Relaxed point defects in Sn2GeO6 (P321)

Each is one defect in a periodic cell, named by the atoms that it adds and removes. Nearby atoms may have rearranged, and its site needn't be the most stable one. Unless it was free, the lattice is the bulk crystal's, which may come from another functional.

One interstitial Ge atom (Ge10O54Sn18, charge +3, atomic moments summing to 0.9 μB), relaxed in r2SCAN+rVV10:
82
Lattice="8.596 0 -4.6003 -4.298 7.4444 -4.6003 4.298 7.4444 4.6003" pbc="T T T"
Sn 5.566 5.189 -6.882
Sn 1.76 7.439 -6.887
Sn 5.595 9.641 -6.95
O 1.34 5.733 -5.858
O 7.257 5.79 -5.878
O 4.332 10.843 -5.903
O 5.562 3.417 -5.809
O 7.084 10.549 -5.764
O 4.118 5.896 -5.676
O 5.742 8.118 -5.651
O 0.087 8.449 -5.731
O 2.991 8.37 -5.606
Sn 7.081 2.743 -4.644
Sn 2.684 4.759 -4.644
Sn -1.249 7.198 -4.597
Ge 4.309 7.426 -4.627
Sn 7.414 7.395 -4.569
Ge -0.001 9.929 -4.567
Sn 2.989 10.208 -4.595
Sn 6.994 12.218 -4.568
O 8.466 1.564 -3.585
O 3.014 6.548 -3.583
O 5.712 6.739 -3.599
O 7.284 14.019 -3.599
O -2.927 6.772 -3.536
O 4.199 8.969 -3.535
O 5.736 1.705 -3.382
O 4.252 4.108 -3.379
O 0.211 6.536 -3.407
O 8.811 6.496 -3.404
O -1.202 9.07 -3.377
O 1.35 9.313 -3.384
O 5.518 11.457 -3.402
O 2.835 11.806 -3.406
O 1.322 4.02 -3.322
O 7.117 4.294 -3.321
O 7.274 9.07 -3.336
O 8.515 11.5 -3.339
Ge 4.302 2.478 -2.647
Sn 1.747 7.474 -2.355
Sn 1.253 12.668 -2.354
Sn 1.269 2.206 -2.286
Ge -0.005 4.972 -2.342
Ge 8.603 4.964 -2.34
Sn 5.57 5.246 -2.284
Sn 10.307 7.475 -2.28
Sn 5.619 9.671 -2.276
Ge 8.597 9.927 -2.288
Ge 4.295 12.403 -2.341
Ge -0.003 9.929 -1.885
O -0.003 3.421 -1.257
O 7.259 5.739 -1.257
O 9.981 5.71 -1.276
O 1.338 5.779 -1.306
O 4.253 10.838 -1.277
O 2.924 13.162 -1.305
O 0.214 8.309 -1.169
O 8.776 8.366 -1.208
O 7.157 10.551 -1.208
O 1.297 10.921 -1.17
O 2.967 3.147 -1.121
O 5.538 3.302 -1.125
O 5.729 8.061 -1.075
O 2.994 8.358 -1.052
O 11.647 8.375 -1.079
O -0.138 13.302 -1.051
O 1.459 0.671 -1.006
O 4.147 5.846 -1.002
Sn 2.554 4.93 0.005
Sn 7.432 7.391 -0.043
Ge 4.308 7.462 -0.026
Sn 2.788 10.17 0.032
O 5.719 6.778 1.015
O 4.204 9.022 1
O 3.03 6.595 1.065
O 1.255 3.996 1.199
O 4.157 3.954 1.227
O 7.209 9.075 1.218
O 2.865 11.83 1.196
O 8.756 6.583 1.279
O 1.406 9.21 1.263
Ge 4.28 7.446 4.572

One interstitial Sn atom (Ge9O54Sn19, charge +4), loosely relaxed in r2SCAN+rVV10:
82
Lattice="8.596 0 -4.6003 -4.298 7.4444 -4.6003 4.298 7.4444 4.6003" pbc="T T T"
Sn 5.555 5.185 -6.876
Sn 1.752 7.436 -6.891
Sn 5.593 9.63 -6.934
O 1.335 5.728 -5.872
O 7.254 5.803 -5.897
O 4.339 10.848 -5.915
O 5.565 3.415 -5.808
O 0.063 8.379 -5.838
O 4.104 5.898 -5.677
O 7.064 10.535 -5.71
O 5.727 8.106 -5.64
O 2.964 8.371 -5.58
Sn 7.096 2.752 -4.653
Sn 2.672 4.766 -4.651
Sn -1.269 7.166 -4.592
Ge 4.301 7.418 -4.619
Sn 7.407 7.382 -4.563
Sn -0.001 9.936 -4.558
Sn 3.033 10.215 -4.586
Sn 6.986 12.234 -4.56
O 8.461 1.569 -3.574
O 3.015 6.538 -3.567
O 5.707 6.728 -3.597
O 7.28 14.028 -3.596
O -2.94 6.763 -3.536
O 4.216 8.962 -3.534
O 5.743 1.686 -3.422
O 1.294 4.027 -3.357
O 4.264 4.109 -3.411
O 7.135 4.312 -3.355
O 8.83 6.488 -3.42
O 0.218 6.557 -3.424
O 5.506 11.443 -3.414
O 2.817 11.806 -3.412
O -1.245 9.003 -3.275
O 7.278 9.054 -3.326
O 1.43 9.314 -3.281
O 8.502 11.502 -3.331
Ge 4.305 2.465 -2.739
Ge -0.012 4.982 -2.363
Ge 8.61 4.964 -2.355
Ge 4.294 12.396 -2.355
Sn 1.273 2.22 -2.292
Sn 5.576 5.233 -2.29
Sn 1.757 7.482 -2.344
Sn 10.308 7.483 -2.274
Sn 5.628 9.664 -2.268
Ge 8.598 9.926 -2.287
Sn 1.247 12.677 -2.334
Ge -0.003 9.938 -1.783
O -0.005 3.433 -1.276
O 7.267 5.735 -1.275
O 9.989 5.707 -1.29
O 1.323 5.79 -1.323
O 4.245 10.83 -1.292
O 2.929 13.157 -1.316
O 2.897 3.217 -1.206
O 5.626 3.323 -1.218
O 8.773 8.363 -1.207
O 7.157 10.556 -1.208
O 5.732 8.044 -1.078
O 0.233 8.305 -1.125
O 11.656 8.386 -1.081
O 1.298 10.944 -1.116
O 1.472 0.695 -0.987
O 4.164 5.815 -0.975
O 3.01 8.347 -1.038
O -0.139 13.322 -1.04
Sn 7.432 7.37 -0.053
Sn 2.517 4.969 0.004
Ge 4.319 7.453 -0.019
Sn 2.804 10.165 0.04
O 5.727 6.781 1.029
O 4.216 9.018 1.004
O 3.026 6.607 1.066
O 1.267 3.983 1.19
O 8.765 6.558 1.246
O 7.191 9.083 1.178
O 2.858 11.846 1.181
O 1.415 9.218 1.272
O 4.119 4.013 1.351
Ge 4.277 7.458 4.578

One interstitial Sn atom (Ge9O54Sn19, charge +2), loosely relaxed in r2SCAN+rVV10:
82
Lattice="8.596 0 -4.6003 -4.298 7.4444 -4.6003 4.298 7.4444 4.6003" pbc="T T T"
Sn 5.556 5.187 -6.876
Sn 1.748 7.444 -6.89
Sn 5.591 9.627 -6.932
O 1.337 5.724 -5.873
O 7.252 5.796 -5.889
O 4.343 10.848 -5.904
O 5.562 3.416 -5.814
O 0.069 8.349 -5.831
O 4.103 5.9 -5.686
O 7.061 10.539 -5.701
O 5.732 8.103 -5.637
O 2.98 8.368 -5.594
Sn 7.097 2.755 -4.653
Sn 2.667 4.767 -4.652
Sn -1.262 7.165 -4.583
Ge 4.302 7.418 -4.622
Sn 7.409 7.378 -4.559
Sn 0 9.934 -4.579
Sn 3.026 10.218 -4.578
Sn 6.983 12.234 -4.557
O 8.458 1.566 -3.577
O 3.018 6.541 -3.571
O 5.709 6.724 -3.599
O 7.277 14.029 -3.595
O -2.946 6.762 -3.531
O 4.221 8.958 -3.531
O 5.752 1.687 -3.447
O 1.29 4.024 -3.357
O 4.257 4.124 -3.436
O 7.136 4.317 -3.354
O 0.226 6.546 -3.405
O 8.832 6.49 -3.412
O 5.505 11.444 -3.408
O 2.823 11.819 -3.401
O -1.246 9.007 -3.272
O 7.278 9.055 -3.327
O 1.438 9.31 -3.29
O 8.501 11.503 -3.331
Ge 4.303 2.471 -2.76
Ge -0.008 4.98 -2.353
Sn 1.279 2.217 -2.289
Ge 8.609 4.961 -2.347
Sn 5.573 5.229 -2.288
Sn 1.761 7.484 -2.34
Sn 10.31 7.482 -2.275
Sn 5.626 9.665 -2.27
Ge 8.597 9.926 -2.29
Ge 4.29 12.398 -2.348
Sn 1.243 12.677 -2.334
Ge -0.007 9.933 -1.788
O -0.011 3.432 -1.274
O 7.27 5.741 -1.273
O 9.988 5.711 -1.284
O 1.324 5.791 -1.313
O 4.25 10.83 -1.286
O 2.923 13.147 -1.304
O 2.876 3.216 -1.209
O 5.643 3.34 -1.217
O 8.776 8.364 -1.213
O 7.157 10.552 -1.214
O 5.731 8.042 -1.087
O 0.231 8.3 -1.112
O 11.661 8.385 -1.092
O 1.3 10.941 -1.113
O 1.464 0.683 -0.995
O 4.156 5.831 -0.985
O 3.012 8.354 -1.037
O -0.144 13.318 -1.035
Sn 7.434 7.369 -0.053
Sn 2.522 4.961 0.016
Ge 4.319 7.457 -0.021
Sn 2.805 10.171 0.041
O 5.725 6.783 1.025
O 4.218 9.024 1.001
O 3.031 6.618 1.07
O 1.252 3.981 1.204
O 8.768 6.555 1.247
O 7.187 9.071 1.155
O 2.858 11.847 1.188
O 4.118 4.023 1.338
O 1.415 9.219 1.271
Ge 4.276 7.456 4.577

One interstitial Sn atom (Ge9O54Sn19, charge +3, atomic moments summing to 0.9 μB), loosely relaxed in r2SCAN+rVV10:
82
Lattice="8.596 0 -4.6003 -4.298 7.4444 -4.6003 4.298 7.4444 4.6003" pbc="T T T"
Sn 5.556 5.186 -6.875
Sn 1.748 7.441 -6.89
Sn 5.592 9.63 -6.932
O 1.334 5.726 -5.873
O 7.253 5.798 -5.891
O 4.342 10.849 -5.908
O 5.564 3.415 -5.81
O 0.067 8.355 -5.827
O 4.103 5.9 -5.682
O 7.065 10.539 -5.708
O 5.731 8.105 -5.638
O 2.975 8.37 -5.591
Sn 7.098 2.754 -4.653
Sn 2.667 4.769 -4.653
Sn -1.264 7.162 -4.587
Ge 4.301 7.418 -4.621
Sn 7.408 7.379 -4.56
Sn 0.001 9.932 -4.572
Sn 3.029 10.217 -4.582
Sn 6.985 12.234 -4.558
O 8.461 1.569 -3.576
O 3.013 6.542 -3.573
O 5.707 6.726 -3.598
O 7.277 14.03 -3.595
O -2.943 6.762 -3.532
O 4.218 8.96 -3.533
O 5.746 1.688 -3.434
O 1.293 4.025 -3.356
O 4.26 4.122 -3.427
O 7.135 4.314 -3.353
O 0.222 6.549 -3.41
O 8.83 6.49 -3.414
O 5.507 11.444 -3.41
O 2.821 11.813 -3.407
O -1.244 9.006 -3.272
O 7.279 9.056 -3.326
O 1.433 9.31 -3.286
O 8.502 11.503 -3.33
Ge 4.302 2.473 -2.758
Ge -0.009 4.98 -2.356
Ge 8.61 4.962 -2.35
Ge 4.291 12.397 -2.352
Sn 1.276 2.218 -2.289
Sn 5.576 5.233 -2.288
Sn 1.759 7.481 -2.339
Sn 10.31 7.483 -2.274
Sn 5.627 9.665 -2.269
Ge 8.597 9.926 -2.288
Sn 1.244 12.676 -2.334
Ge -0.006 9.932 -1.789
O -0.009 3.431 -1.275
O 7.27 5.738 -1.274
O 9.989 5.709 -1.287
O 1.325 5.789 -1.315
O 4.247 10.83 -1.289
O 2.924 13.149 -1.309
O 2.887 3.215 -1.21
O 5.636 3.333 -1.217
O 8.774 8.364 -1.21
O 7.157 10.554 -1.21
O 5.732 8.044 -1.082
O 0.232 8.301 -1.117
O 11.659 8.385 -1.086
O 1.297 10.94 -1.118
O 1.468 0.687 -0.991
O 4.158 5.827 -0.984
O 3.011 8.352 -1.037
O -0.141 13.319 -1.036
Sn 7.432 7.369 -0.053
Sn 2.523 4.964 0.013
Ge 4.319 7.457 -0.02
Sn 2.804 10.169 0.04
O 5.726 6.78 1.025
O 4.217 9.022 1.002
O 3.029 6.614 1.068
O 1.258 3.982 1.197
O 8.766 6.557 1.247
O 7.189 9.074 1.167
O 2.858 11.846 1.187
O 4.118 4.021 1.336
O 1.415 9.219 1.272
Ge 4.277 7.457 4.578

O in place of one Ge atom (Ge8O55Sn18, charge +2, atomic moments summing to 3.4 μB), loosely relaxed in r2SCAN+rVV10:
81
Lattice="8.596 0 -4.6003 -4.298 7.4444 -4.6003 4.298 7.4444 4.6003" pbc="T T T"
Sn 5.61 5.218 -6.858
Sn 1.72 7.432 -6.909
Sn 5.565 9.588 -6.916
O 3.971 10.585 -6.069
O 1.397 5.679 -5.898
O 5.548 3.409 -5.801
O 7.274 5.737 -5.753
O 0.196 8.363 -5.811
O 7.093 10.518 -5.813
O 4.162 5.864 -5.614
O 5.673 8.069 -5.638
O 3.003 8.337 -5.634
Sn 7.007 2.616 -4.661
Sn 2.729 4.725 -4.581
Sn -1.154 7.427 -4.605
Ge 4.268 7.413 -4.562
Sn 7.369 7.508 -4.645
Sn 2.649 10.104 -4.524
Sn 7.126 12.095 -4.537
O 8.475 1.54 -3.624
O 2.947 6.553 -3.573
O -2.864 6.759 -3.552
O 5.725 6.764 -3.554
O 4.159 9.002 -3.57
O 7.283 13.965 -3.603
O 7.187 4.303 -3.481
O 5.526 11.454 -3.47
O 2.844 11.843 -3.486
O 1.265 4.017 -3.36
O 5.694 1.745 -3.321
O 4.247 4.074 -3.297
O 0.145 6.518 -3.324
O -1.351 9.089 -3.336
O 7.248 9.133 -3.34
O 1.339 9.164 -3.308
O 8.59 11.488 -3.302
O 8.519 6.748 -3.133
O 9.321 4.87 -2.359
Sn 10.335 7.485 -2.369
Ge 4.305 12.425 -2.368
Sn 1.276 2.213 -2.288
Ge 4.305 2.495 -2.264
Ge 0.009 4.934 -2.296
Sn 5.676 5.188 -2.31
Sn 1.692 7.432 -2.268
Sn 5.564 9.698 -2.303
Ge -0.034 9.934 -2.268
Ge 8.587 9.928 -2.251
Sn 1.296 12.669 -2.311
O 10.18 5.58 -1.464
O 4.196 10.852 -1.329
O 2.976 13.246 -1.302
O 2.847 3.08 -1.189
O -0.048 3.365 -1.238
O 5.553 3.443 -1.193
O 1.376 5.696 -1.199
O 0.165 8.373 -1.201
O 8.798 8.352 -1.21
O 7.136 10.562 -1.224
O 1.246 10.876 -1.231
O 7.301 5.798 -1.139
O 4.242 5.923 -1.075
O 11.604 8.272 -1.06
O 1.431 0.636 -1.04
O 5.743 8.155 -1.024
O 2.999 8.363 -1.048
O -0.122 13.278 -1.027
Sn 2.871 4.761 -0.102
Ge 4.305 7.488 -0.026
Sn 2.727 10.186 -0.012
Ge 0.016 14.84 -0.013
Sn 7.426 7.526 0.06
O 2.975 6.556 0.963
O 5.701 6.81 1.04
O 4.147 9.033 1.028
O 8.801 6.535 1.175
O 2.856 11.783 1.249
O 1.408 4.045 1.288
O 4.244 4.062 1.269
O 7.263 9.134 1.286
O 1.372 9.21 1.252

O in place of one Ge atom (Ge8O55Sn18, charge -2), loosely relaxed in r2SCAN+rVV10:
81
Lattice="8.596 0 -4.6003 -4.298 7.4444 -4.6003 4.298 7.4444 4.6003" pbc="T T T"
Ge 4.337 7.455 -9.141
Sn 5.593 5.161 -6.905
Sn 1.723 7.411 -6.897
Sn 5.502 9.94 -6.891
O 5.555 3.347 -5.9
O 1.404 5.666 -5.867
O 7.271 5.85 -5.95
O 0.182 8.336 -5.794
O 7.178 10.555 -5.781
O 4.163 10.816 -5.758
O 5.655 8.195 -5.671
O 4.216 5.827 -5.596
O 2.938 8.281 -5.58
Sn 7.328 7.497 -4.707
Sn 7.016 2.658 -4.619
Sn 2.732 4.701 -4.617
Ge 4.286 7.447 -4.616
Sn -1.166 7.465 -4.555
Sn 2.743 10.148 -4.602
Sn 7.065 12.185 -4.565
O 6.839 4.332 -3.719
O 3.017 6.507 -3.572
O 5.71 6.815 -3.578
O 8.472 1.586 -3.548
O -2.836 6.742 -3.55
O 4.131 8.962 -3.508
O 1.259 4.001 -3.4
O 0.218 6.514 -3.414
O 8.556 11.454 -3.352
O 2.857 11.789 -3.375
O 7.424 13.985 -3.441
O 5.644 1.675 -3.338
O 4.14 3.999 -3.314
O 8.657 6.653 -3.312
O -1.354 9.08 -3.267
O 7.253 9.078 -3.347
O 1.39 9.181 -3.324
O 5.583 11.452 -3.341
Sn 5.606 5.127 -2.435
O 8.289 5.59 -2.388
Sn 1.278 2.232 -2.274
Ge 4.295 2.445 -2.253
Ge 0.014 4.959 -2.338
Sn 1.743 7.432 -2.32
Sn 5.582 9.659 -2.306
Ge -0.011 9.917 -2.264
Ge 8.608 9.863 -2.306
Ge 4.3 12.38 -2.315
Sn 1.324 12.639 -2.265
Sn 10.364 7.338 -2.222
O 7.25 5.984 -1.446
O -0.078 3.386 -1.31
O 1.41 5.698 -1.29
O 4.229 10.804 -1.259
O 2.864 3.057 -1.208
O 5.555 3.408 -1.233
O 0.208 8.345 -1.201
O 8.796 8.34 -1.208
O 7.16 10.51 -1.222
O 1.288 10.829 -1.196
O 2.991 13.245 -1.246
O 4.237 5.836 -1.061
O 1.444 0.673 -1.009
O 10.156 5.861 -0.983
O 5.746 8.13 -1.007
O 3.026 8.304 -1.033
O 11.663 8.334 -1.028
O -0.042 13.329 -0.984
Sn 2.778 4.706 -0.01
Ge 4.331 7.402 -0.019
Sn 7.466 7.489 0.039
Sn 2.736 10.098 0.026
O 3.026 6.535 1.008
O 5.762 6.725 1.004
O 4.2 8.975 1.028
O 1.343 4.064 1.113
O 2.862 11.761 1.194
O 4.298 4.044 1.288
O 8.765 6.516 1.255
O 1.41 9.081 1.267
O 7.244 9.066 1.3

O in place of one Ge atom (Ge8O55Sn18, charge -4), loosely relaxed in r2SCAN+rVV10:
81
Lattice="8.596 0 -4.6003 -4.298 7.4444 -4.6003 4.298 7.4444 4.6003" pbc="T T T"
Sn 5.593 5.199 -6.939
Sn 1.724 7.417 -6.89
Sn 5.52 9.912 -6.939
O 7.274 5.821 -5.968
O 5.547 3.428 -5.863
O 1.417 5.675 -5.845
O 0.171 8.337 -5.821
O 7.188 10.564 -5.823
O 4.198 5.866 -5.65
O 5.719 8.179 -5.674
O 4.283 10.754 -5.693
O 2.977 8.297 -5.608
Sn 7.019 2.654 -4.658
Sn 7.41 7.47 -4.663
Sn 2.793 4.724 -4.588
Sn -1.184 7.48 -4.581
Ge 4.33 7.459 -4.631
Sn 2.776 10.172 -4.617
Sn 7.013 12.181 -4.601
O 8.903 6.687 -3.729
O 8.46 1.559 -3.581
O 7.088 4.229 -3.553
O 3.011 6.547 -3.607
O -2.868 6.765 -3.586
O 5.717 6.755 -3.621
O 4.156 8.952 -3.497
O 7.367 13.982 -3.494
O 5.669 1.671 -3.352
O 1.277 3.998 -3.441
O 0.199 6.521 -3.439
O 1.413 9.191 -3.362
O 4.261 4.052 -3.328
O -1.345 9.1 -3.331
O 7.256 9.101 -3.324
O 5.585 11.453 -3.312
O 8.527 11.489 -3.347
O 2.859 11.664 -3.211
Ge 0.016 4.949 -2.371
Sn 5.827 5.14 -2.351
Sn 1.308 2.211 -2.338
Ge 4.318 2.466 -2.307
Sn 10.167 7.248 -2.327
Sn 1.731 7.445 -2.34
Sn 5.595 9.656 -2.28
Ge 0 9.93 -2.305
Ge 8.616 9.905 -2.29
Ge 4.313 12.38 -2.275
Sn 1.311 12.654 -2.272
O 7.62 6.214 -1.887
O -0.076 3.355 -1.372
O 1.46 5.66 -1.398
O 2.878 3.072 -1.276
O 0.194 8.38 -1.295
O 5.567 3.354 -1.24
O 8.816 8.408 -1.174
O 7.166 10.542 -1.207
O 1.264 10.842 -1.189
O 4.266 10.799 -1.209
O 2.984 13.252 -1.234
O 10.067 5.741 -1.095
O 4.259 5.842 -1.074
O 11.574 8.283 -1.072
O 1.421 0.697 -1.019
O 5.739 8.1 -1.006
O 3.006 8.292 -1.027
O -0.06 13.3 -0.982
O 7.002 5.464 -0.611
Sn 2.783 4.726 -0.053
Ge 4.319 7.385 0.004
Sn 7.463 7.397 -0.027
Ge 12.874 7.454 -0.004
Sn 2.719 10.098 0.014
O 1.37 4 1.037
O 3.047 6.51 1.031
O 4.194 8.998 0.994
O 5.711 6.84 1.145
O 4.321 4.051 1.249
O 7.279 9.061 1.239
O 2.857 11.777 1.162
O 8.772 6.503 1.27
O 1.426 9.177 1.304

O in place of one Ge atom (Ge8O55Sn18, charge +1, atomic moments summing to 0.8 μB), loosely relaxed in r2SCAN+rVV10:
81
Lattice="8.596 0 -4.6003 -4.298 7.4444 -4.6003 4.298 7.4444 4.6003" pbc="T T T"
Sn 5.577 5.201 -6.901
Sn 1.726 7.426 -6.885
Sn 5.566 9.547 -6.869
O 1.391 5.683 -5.861
O 7.26 5.802 -5.887
O 7.101 10.543 -5.862
O 5.543 3.407 -5.837
O 0.19 8.367 -5.796
O 4.309 10.695 -5.757
O 4.171 5.849 -5.602
O 5.69 8.041 -5.615
O 3.007 8.313 -5.612
Sn 6.992 2.682 -4.621
Sn 2.737 4.711 -4.587
Sn -1.168 7.431 -4.607
Ge 4.273 7.402 -4.55
Sn 7.396 7.448 -4.63
Sn 2.695 10.12 -4.569
Sn 7.045 12.145 -4.59
O 8.473 1.579 -3.59
O -2.877 6.781 -3.555
O 4.168 9.005 -3.566
O 7.306 13.985 -3.57
O 7.152 4.306 -3.481
O 2.974 6.533 -3.546
O 5.734 6.779 -3.536
O 1.263 4.019 -3.37
O 0.176 6.521 -3.378
O 7.251 9.102 -3.351
O 5.559 11.47 -3.383
O 2.838 11.824 -3.447
O 5.681 1.723 -3.316
O 4.247 4.063 -3.29
O 8.694 6.659 -3.329
O -1.365 9.1 -3.346
O 1.359 9.188 -3.325
O 8.543 11.481 -3.345
O 9.035 4.739 -2.636
Sn 1.267 2.233 -2.284
Ge 4.312 2.485 -2.254
Ge -0.01 4.952 -2.328
Sn 5.737 5.165 -2.343
Sn 1.692 7.448 -2.289
Sn 10.309 7.402 -2.293
Sn 5.585 9.697 -2.298
Ge -0.028 9.936 -2.282
Ge 8.592 9.906 -2.283
Ge 4.3 12.416 -2.338
Sn 1.283 12.672 -2.307
O 10.07 5.657 -1.293
O 4.194 10.836 -1.304
O 2.962 13.245 -1.286
O 2.849 3.096 -1.182
O -0.05 3.395 -1.238
O 5.573 3.428 -1.193
O 1.383 5.702 -1.237
O 0.154 8.375 -1.229
O 8.786 8.357 -1.205
O 7.154 10.542 -1.214
O 1.244 10.872 -1.239
O 7.28 5.783 -1.091
O 4.286 5.924 -1.095
O 1.422 0.666 -1.03
O 5.749 8.168 -1.009
O 3.004 8.346 -1.05
O 11.6 8.323 -1.042
O -0.119 13.31 -1.025
Sn 2.893 4.804 -0.151
Ge 4.324 7.482 -0.021
Sn 2.709 10.152 -0.005
Ge -0.001 14.877 -0.005
Sn 7.443 7.518 0.054
O 2.999 6.546 0.975
O 5.715 6.806 1.047
O 4.156 9.026 1.028
O 1.238 4.053 1.214
O 8.79 6.538 1.223
O 2.844 11.774 1.213
O 4.206 4.076 1.264
O 7.258 9.125 1.306
O 1.386 9.158 1.266

O in place of one Ge atom (Ge8O55Sn18, charge -1, atomic moments summing to 0.9 μB), loosely relaxed in r2SCAN+rVV10:
81
Lattice="8.596 0 -4.6003 -4.298 7.4444 -4.6003 4.298 7.4444 4.6003" pbc="T T T"
Ge 4.332 7.447 -9.15
Sn 5.595 5.167 -6.904
Sn 1.718 7.419 -6.898
Sn 5.508 9.913 -6.888
O 5.568 3.364 -5.858
O 1.397 5.672 -5.875
O 7.269 5.839 -5.923
O 0.181 8.342 -5.803
O 7.175 10.548 -5.778
O 4.173 10.813 -5.762
O 5.653 8.184 -5.673
O 4.199 5.837 -5.614
O 2.94 8.285 -5.586
Sn 7.325 7.504 -4.708
Sn 7.038 2.674 -4.601
Sn 2.723 4.706 -4.621
Ge 4.28 7.445 -4.619
Sn -1.166 7.465 -4.56
Sn 2.745 10.15 -4.601
Sn 7.05 12.172 -4.576
O 6.922 4.362 -3.621
O 3.023 6.502 -3.566
O -2.85 6.736 -3.559
O 5.712 6.8 -3.584
O 8.466 1.573 -3.545
O 4.135 8.959 -3.513
O 7.367 13.981 -3.5
O 1.263 4.007 -3.392
O 0.213 6.518 -3.405
O 5.58 11.452 -3.352
O 2.855 11.791 -3.378
O 5.661 1.699 -3.338
O 4.18 4.001 -3.346
O 8.676 6.574 -3.301
O -1.354 9.075 -3.266
O 7.263 9.064 -3.338
O 1.391 9.182 -3.321
O 8.552 11.459 -3.337
Sn 5.558 5.153 -2.403
O 8.325 5.509 -2.376
Sn 1.284 2.237 -2.272
Ge 4.301 2.455 -2.253
Ge 0.016 4.964 -2.334
Sn 1.746 7.434 -2.316
Sn 5.582 9.656 -2.31
Ge -0.009 9.915 -2.266
Ge 8.608 9.878 -2.287
Ge 4.296 12.385 -2.321
Sn 1.318 12.641 -2.268
Sn 10.388 7.388 -2.243
O 7.286 5.931 -1.446
O -0.077 3.389 -1.298
O 1.406 5.703 -1.279
O 4.238 10.809 -1.264
O 2.986 13.248 -1.251
O 2.869 3.076 -1.219
O 5.556 3.422 -1.232
O 0.211 8.344 -1.19
O 8.799 8.334 -1.216
O 7.158 10.506 -1.218
O 1.28 10.837 -1.194
O 10.103 5.825 -1.076
O 1.439 0.671 -1.013
O 4.22 5.847 -1.046
O 5.756 8.108 -1.022
O 3.029 8.312 -1.03
O 11.657 8.339 -1.021
O -0.083 13.328 -1.006
Sn 2.764 4.703 0.003
Ge 4.331 7.416 -0.012
Sn 7.466 7.507 0.048
Sn 2.742 10.114 0.014
O 3.023 6.541 1.01
O 5.765 6.726 0.999
O 4.2 8.984 1.031
O 1.325 4.042 1.113
O 8.771 6.517 1.232
O 2.863 11.763 1.204
O 4.288 4.046 1.291
O 1.405 9.103 1.271
O 7.25 9.084 1.296

O in place of one Ge atom (Ge8O55Sn18, charge -3, atomic moments summing to 0.9 μB), loosely relaxed in r2SCAN+rVV10:
81
Lattice="8.596 0 -4.6003 -4.298 7.4444 -4.6003 4.298 7.4444 4.6003" pbc="T T T"
Sn 5.583 5.181 -6.941
Sn 1.733 7.413 -6.882
Sn 5.513 9.91 -6.924
O 7.264 5.822 -5.963
O 5.547 3.41 -5.862
O 1.407 5.669 -5.846
O 0.178 8.337 -5.802
O 7.186 10.556 -5.808
O 4.188 5.851 -5.652
O 5.712 8.177 -5.674
O 4.257 10.762 -5.698
O 2.974 8.292 -5.601
Sn 7.409 7.465 -4.678
Ge 8.584 0.004 -4.597
Sn 7.013 2.658 -4.634
Sn 2.765 4.714 -4.6
Ge 4.323 7.447 -4.64
Sn -1.181 7.471 -4.569
Sn 2.777 10.149 -4.599
Sn 6.995 12.192 -4.616
O 8.88 6.626 -3.666
O 8.456 1.554 -3.573
O 3.017 6.529 -3.601
O -2.87 6.75 -3.588
O 5.708 6.749 -3.637
O 7.074 4.246 -3.54
O 4.157 8.939 -3.498
O 7.358 13.978 -3.506
O 1.267 3.999 -3.423
O 0.204 6.519 -3.426
O 8.519 11.475 -3.354
O 5.654 1.675 -3.334
O 4.225 4.022 -3.333
O -1.343 9.082 -3.305
O 7.263 9.071 -3.322
O 1.415 9.187 -3.348
O 5.585 11.453 -3.32
O 2.863 11.743 -3.309
Ge 0.011 4.957 -2.359
Sn 5.731 5.11 -2.409
Sn 1.29 2.235 -2.293
Ge 4.316 2.462 -2.261
Sn 10.224 7.273 -2.313
Sn 1.745 7.439 -2.336
Sn 5.596 9.652 -2.291
Ge -0.002 9.921 -2.291
Ge 8.612 9.897 -2.293
Ge 4.309 12.378 -2.289
Sn 1.315 12.639 -2.266
O 7.518 6.337 -2.035
O 1.454 5.671 -1.367
O -0.091 3.371 -1.347
O 0.215 8.369 -1.263
O 2.878 3.078 -1.242
O 5.574 3.382 -1.221
O 8.813 8.388 -1.169
O 7.162 10.523 -1.206
O 1.287 10.832 -1.199
O 4.245 10.795 -1.241
O 2.986 13.248 -1.241
O 10.03 5.745 -1.121
O 4.291 5.831 -1.069
O 11.587 8.296 -1.064
O 1.425 0.683 -1.024
O 5.773 8.1 -1.007
O 3.031 8.288 -1.031
O -0.076 13.306 -1.001
O 7.215 5.589 -0.811
Sn 2.78 4.725 -0.025
Ge 4.346 7.39 -0.007
Sn 2.734 10.09 0.02
Sn 7.48 7.487 0.068
O 1.36 3.99 1.046
O 3.061 6.521 1.015
O 4.217 8.99 1.001
O 5.748 6.785 1.091
O 2.858 11.769 1.169
O 4.314 4.044 1.265
O 8.788 6.516 1.279
O 7.263 9.091 1.289
O 1.424 9.151 1.299
